Relaxed structures: Pnma Ca2Ge(001) on P21/c TaON(100)

2 cells of Ca2Ge(001) on 3 of TaON(100), with [010] along [010]; the film is strained by +4.3% and +1.9% in the plane and −2.0% along its normal. The learned potential PET-MAD placed the film on the substrate, for up to three pairs of terminations. DFT then relaxed up to 6 Å on each side of the interface, with the rest of the substrate held and the rest of the film rigid, and the same atoms of each slab alone.

The interface (40 Ca, 20 Ge, 48 N, 48 O and 48 Ta atoms), relaxed in r2SCAN+rVV10:
204
Lattice="5.0313 0 0 0 15.5217 0 0 0 56" pbc="T T F"
O 1.169 0.209 7.455
O 1.349 2.797 7.455
O 1.169 5.383 7.455
O 1.349 7.971 7.455
O 1.169 10.557 7.455
O 1.349 13.145 7.455
Ta 2.158 1.401 8.597
Ta 0.357 3.987 8.6
Ta 2.158 6.575 8.597
Ta 0.357 9.161 8.6
Ta 2.158 11.749 8.597
Ta 0.357 14.335 8.6
N 3.767 0.172 9.188
N 3.779 2.757 9.19
N 3.767 5.346 9.188
N 3.779 7.931 9.19
N 3.767 10.519 9.188
N 3.779 13.105 9.19
N 1.295 0.059 9.942
N 1.22 2.645 9.943
N 1.295 5.233 9.942
N 1.22 7.819 9.943
N 1.295 10.406 9.942
N 1.22 12.993 9.943
Ta 4.754 1.399 10.557
Ta 2.793 3.986 10.555
Ta 4.754 6.573 10.557
Ta 2.793 9.16 10.555
Ta 4.754 11.747 10.557
Ta 2.793 14.334 10.555
O 3.395 2.288 11.683
O 4.152 4.876 11.682
O 3.395 7.462 11.683
O 4.152 10.049 11.682
O 3.395 12.636 11.683
O 4.152 15.223 11.682
O 0.858 1.373 12.335
O 1.659 3.96 12.334
O 0.858 6.547 12.335
O 1.659 9.134 12.334
O 0.858 11.721 12.335
O 1.659 14.308 12.334
Ta 2.291 2.242 13.439
Ta 0.225 4.829 13.439
Ta 2.291 7.416 13.439
Ta 0.225 10.003 13.439
Ta 2.291 12.59 13.439
Ta 0.225 15.177 13.439
N 3.742 0.995 14.17
N 3.805 3.582 14.17
N 3.742 6.169 14.17
N 3.805 8.756 14.17
N 3.742 11.343 14.17
N 3.805 13.93 14.17
N 1.29 0.886 14.73
N 1.226 3.473 14.73
N 1.29 6.06 14.73
N 1.226 8.647 14.73
N 1.29 11.234 14.73
N 1.226 13.821 14.73
Ta 4.807 2.226 15.461
Ta 2.74 4.813 15.461
Ta 4.807 7.4 15.461
Ta 2.74 9.987 15.461
Ta 4.807 12.574 15.461
Ta 2.74 15.161 15.461
O 4.168 0.496 16.585
O 3.379 3.083 16.585
O 4.168 5.67 16.585
O 3.379 8.257 16.585
O 4.168 10.844 16.585
O 3.379 13.431 16.585
O 0.864 2.208 17.203
O 1.652 4.795 17.203
O 0.864 7.382 17.203
O 1.652 9.969 17.203
O 0.864 12.556 17.203
O 1.652 15.143 17.203
Ta 0.225 0.478 18.327
Ta 2.291 3.065 18.327
Ta 0.225 5.652 18.327
Ta 2.291 8.239 18.327
Ta 0.225 10.826 18.327
Ta 2.291 13.413 18.327
N 3.742 1.818 19.058
N 3.805 4.405 19.058
N 3.742 6.992 19.058
N 3.805 9.579 19.058
N 3.742 12.166 19.058
N 3.805 14.753 19.058
N 1.29 1.709 19.618
N 1.226 4.296 19.618
N 1.29 6.883 19.618
N 1.226 9.47 19.618
N 1.29 12.057 19.618
N 1.226 14.644 19.618
Ta 2.74 0.463 20.349
Ta 4.807 3.049 20.349
Ta 2.74 5.636 20.349
Ta 4.807 8.223 20.349
Ta 2.74 10.81 20.349
Ta 4.807 13.397 20.349
O 4.176 11.66 21.449
O 4.166 1.336 21.463
O 3.382 3.922 21.473
O 4.178 6.502 21.483
O 3.378 9.075 21.47
O 3.364 14.264 21.451
O 1.615 0.435 22.092
O 0.894 3.023 22.107
O 1.654 5.611 22.133
O 0.894 8.185 22.12
O 1.637 10.77 22.097
O 0.875 13.358 22.078
Ta 0.249 1.341 23.231
Ta 2.272 3.914 23.245
Ta 2.263 9.085 23.242
Ta 0.242 11.671 23.197
Ta 2.227 14.287 23.201
Ta 0.294 6.512 23.254
N 3.774 0.059 23.809
N 3.74 2.635 23.841
N 3.803 10.398 23.823
N 3.71 12.989 23.765
N 3.86 5.221 23.888
N 3.786 7.84 23.889
N 1.243 0.014 24.627
N 1.25 2.592 24.607
N 1.236 10.374 24.581
N 1.216 12.959 24.591
N 1.322 5.188 24.668
N 1.295 7.78 24.656
Ta 2.79 11.709 25.067
Ta 4.678 14.262 25.085
Ta 2.839 1.297 25.198
Ta 4.752 3.878 25.184
Ta 2.897 6.554 25.176
Ta 4.706 9.181 25.265
O 3.64 2.687 26.336
O 3.587 10.4 26.332
O 3.883 0.035 26.387
O 3.817 7.776 26.425
O 3.744 12.976 26.355
O 3.918 5.257 26.46
Ca 2.975 3.897 28.051
Ca 5.026 6.796 28.057
Ca 3.277 11.653 28.2
Ca 0.037 14.852 28.301
Ge 0.545 2.245 28.736
Ge 0.687 9.845 28.656
Ca 2.989 1.334 30.144
Ca 3.093 8.921 30.062
Ge 2.961 5.989 30.285
Ge 3.021 13.857 30.323
Ca 0.504 4.113 30.945
Ca 0.632 11.774 30.913
Ca 0.578 7.7 32.165
Ca 0.514 15.444 32.164
Ge 3.052 2.051 32.973
Ge 3.052 9.812 32.973
Ca 3.053 5.13 33.114
Ca 3.053 12.891 33.114
Ca 0.537 2.739 34.513
Ca 0.537 10.5 34.513
Ge 0.537 5.821 34.657
Ge 0.537 13.582 34.657
Ca 3.053 0.172 35.381
Ca 3.053 7.933 35.381
Ca 3.057 4.05 36.652
Ca 3.057 11.811 36.652
Ge 0.541 1.943 37.381
Ge 0.541 9.704 37.381
Ca 0.539 6.624 37.521
Ca 0.539 14.385 37.521
Ca 3.055 1.253 38.925
Ca 3.055 9.014 38.925
Ge 3.055 5.931 39.064
Ge 3.055 13.692 39.064
Ca 0.539 3.822 39.795
Ca 0.539 11.582 39.795
Ca 0.534 7.703 41.062
Ca 0.534 15.464 41.062
Ge 3.052 2.051 41.792
Ge 3.052 9.812 41.792
Ca 3.053 5.13 41.933
Ca 3.053 12.891 41.933
Ca 0.537 2.739 43.332
Ca 0.537 10.5 43.332
Ge 0.537 5.821 43.475
Ge 0.537 13.582 43.475
Ca 3.057 0.128 44.177
Ca 3.057 7.889 44.177
Ca 3.056 4.032 45.456
Ca 3.056 11.793 45.456
Ge 0.533 2.032 46.294
Ca 0.539 6.773 46.295
Ge 0.533 9.793 46.294
Ca 0.539 14.534 46.295
Ge 3.051 5.885 47.73
Ge 3.051 13.646 47.73
Ca 3.05 1.075 47.825
Ca 3.05 8.836 47.825
Ca 0.537 4.279 48.372
Ca 0.537 12.04 48.372

The strained slab of Pnma Ca2Ge(001) alone (40 Ca and 20 Ge atoms), relaxed in r2SCAN+rVV10:
60
Lattice="5.0313 0 0 0 15.5217 0 0 0 33.6" pbc="T T F"
Ca 3.088 11.437 6.646
Ca 3.087 3.678 6.653
Ca 0.571 6.865 7.194
Ca 0.571 14.624 7.194
Ge 0.572 2.078 7.299
Ge 0.573 9.84 7.294
Ca 3.088 1.178 8.723
Ge 3.086 5.922 8.735
Ca 3.089 8.945 8.723
Ge 3.086 13.678 8.733
Ca 0.573 3.924 9.566
Ca 0.574 11.686 9.564
Ca 0.576 0.05 10.856
Ca 0.575 7.808 10.854
Ge 3.089 2.12 11.556
Ge 3.089 9.881 11.556
Ca 3.09 5.198 11.697
Ca 3.09 12.959 11.697
Ca 0.574 2.807 13.096
Ca 0.574 10.568 13.096
Ge 0.575 5.89 13.24
Ge 0.575 13.65 13.24
Ca 3.09 0.24 13.964
Ca 3.09 8.001 13.964
Ca 3.095 4.119 15.235
Ca 3.095 11.88 15.235
Ge 0.578 2.011 15.964
Ge 0.578 9.772 15.964
Ca 0.577 6.693 16.104
Ca 0.577 14.454 16.104
Ca 3.093 1.322 17.508
Ca 3.093 9.083 17.508
Ge 3.093 6 17.647
Ge 3.093 13.761 17.647
Ca 0.576 3.89 18.378
Ca 0.576 11.651 18.378
Ca 0.571 0.01 19.645
Ca 0.571 7.771 19.645
Ge 3.089 2.12 20.374
Ge 3.089 9.881 20.374
Ca 3.09 5.198 20.516
Ca 3.09 12.959 20.516
Ca 0.574 2.807 21.915
Ca 0.574 10.568 21.915
Ge 0.575 5.89 22.058
Ge 0.575 13.65 22.058
Ca 3.095 0.197 22.76
Ca 3.095 7.957 22.76
Ca 3.094 4.101 24.038
Ca 3.094 11.861 24.038
Ge 0.571 2.1 24.877
Ca 0.576 6.841 24.878
Ge 0.571 9.861 24.877
Ca 0.576 14.602 24.878
Ge 3.089 5.954 26.313
Ge 3.089 13.715 26.313
Ca 3.087 1.143 26.408
Ca 3.087 8.904 26.408
Ca 0.574 4.348 26.955
Ca 0.574 12.108 26.955
